Relaxed point defects in Nb2NiSi2 (Cm)

Each is one defect in a periodic cell, named by the atoms that it adds and removes. Nearby atoms may have rearranged, and its site needn't be the most stable one. Unless it was free, the lattice is the bulk crystal's, which may come from another functional.

One interstitial He atom (HeNb12Ni6Si12), relaxed in r2SCAN with the lattice free:
31
Lattice="4.7956 -1.8234 -0.0146 4.7973 5.4746 -0.0141 -0.1058 -3.6482 12.5794" pbc="T T T"
Si 1.206 -0.143 0.559
Si 6.023 1.983 0.557
He 2.098 1.824 0.992
Nb 4.159 -0.01 1.428
Nb 4.131 3.659 1.431
Si 3.171 -1.82 3.057
Nb 1.163 -0.004 3.149
Si 3.208 1.824 3.111
Nb 5.973 1.837 3.144
Nb 4.125 -0.005 4.808
Nb 8.912 1.833 4.797
Ni 2.07 -1.82 5.074
Ni 6.871 -0.001 5.085
Si 5.844 -1.825 5.796
Si 5.85 1.83 5.797
Si 3.619 -1.824 6.764
Si 3.633 1.824 6.771
Ni 2.608 0.004 7.509
Ni 7.405 1.822 7.496
Nb 0.552 -1.822 7.768
Nb 5.348 -0.001 7.752
Nb 3.494 -1.829 9.441
Si 6.24 -1.827 9.441
Nb 8.29 0.001 9.442
Si 6.239 1.828 9.437
Nb 5.337 -3.658 11.097
Nb 5.328 0.011 11.076
Ni 2.589 -3.636 11.425
Ni 7.386 -1.835 11.412
Si 3.678 -1.827 12.097
Si 8.372 0.004 12.129
